Relaxed crystal structures

SmTiO3Cl (C2/m), relaxed in PBE:
{"group": "C2/m", "cell": {"a": 9.859, "b": 3.969, "c": 10.166, "beta": 106.33}, "sites": [["Sm", "4i", 0.2229, 0, 0.207], ["Ti", "4i", 0.3794, 0, 0.5668], ["O", "4i", 0.169, 0, 0.4382], ["O", "4i", 0.3506, 0, 0.7409], ["O", "4i", 0.425, 0, 0.3793], ["Cl", "4i", 0.1137, 0, 0.9055]]}

LuTiO3Cl (C2/m), relaxed in PBE:
{"group": "C2/m", "cell": {"a": 9.939, "b": 3.846, "c": 9.689, "beta": 105.78}, "sites": [["Lu", "4i", 0.2317, 0, 0.2055], ["Ti", "4i", 0.3823, 0, 0.574], ["O", "4i", 0.1707, 0, 0.4336], ["O", "4i", 0.3466, 0, 0.754], ["O", "4i", 0.4248, 0, 0.3736], ["Cl", "4i", 0.116, 0, 0.91]]}

LuOCl (P4/nmm), relaxed in PBE:
{"group": "P4/nmm", "origin": 1, "cell": {"a": 3.728, "c": 8.481}, "sites": [["Lu", "2c", 0, 0.5, 0.134], ["O", "2a", 0, 0, 0], ["Cl", "2c", 0, 0.5, 0.689]]}

BiOCl (P4/nmm), relaxed in PBE:
{"group": "P4/nmm", "origin": 1, "cell": {"a": 3.909, "c": 8.179}, "sites": [["Bi", "2c", 0, 0.5, 0.1563], ["O", "2a", 0, 0, 0], ["Cl", "2c", 0, 0.5, 0.6732]]}

HfO2 (Pca21), relaxed in PBE:
{"group": "Pca2_1", "cell": {"a": 5.294, "b": 5.069, "c": 5.101}, "sites": [["Hf", "4a", 0.0326, 0.2663, 0.25], ["O", "4a", 0.3656, 0.0678, 0.1072], ["O", "4a", 0.2293, 0.5373, 0.0001]]}

Lu3O4Cl (Cmcm), relaxed in PBE:
{"group": "Cmcm", "cell": {"a": 3.666, "b": 12.418, "c": 10.437}, "sites": [["Lu", "8f", 0, 0.8648, 0.0295], ["Lu", "4c", 0, 0.5692, 0.25], ["O", "8f", 0, 0.0206, 0.1274], ["O", "8f", 0, 0.6808, 0.0713], ["Cl", "4c", 0, 0.3371, 0.25]]}

LuOCl (R-3m), relaxed in PBE:
{"group": "R-3m", "cell": {"a": 3.733, "c": 30.776}, "sites": [["Lu", "6c", 0, 0, 0.1209], ["O", "6c", 0, 0, 0.194], ["Cl", "6c", 0, 0, 0.3981]]}

TiTa2O7 (C2/c), relaxed in PBE:
{"group": "C2/c", "cell": {"a": 17.439, "b": 4.862, "c": 5.565, "beta": 90.43}, "sites": [["Ta", "8f", 0.1011, 0.2497, 0.3131], ["Ti", "4c", 0.25, 0.25, 0], ["O", "4e", 0, 0.1029, 0.25], ["O", "8f", 0.0779, 0.5555, 0.0879], ["O", "8f", 0.1491, 0.0668, -0.0074], ["O", "8f", 0.2109, 0.4279, 0.29]]}

La4Ti3O12 (R-3), relaxed in PBE:
{"group": "R-3", "cell": {"a": 5.597, "c": 26.381}, "sites": [["La", "6c", 0, 0, 0.2875], ["La", "6c", 0, 0, 0.1341], ["Ti", "3a", 0, 0, 0], ["Ti", "6c", 0, 0, 0.4244], ["O", "18f", 0.2293, 0.3321, 0.0412], ["O", "18f", 0.574, 0.5691, 0.1221]]}
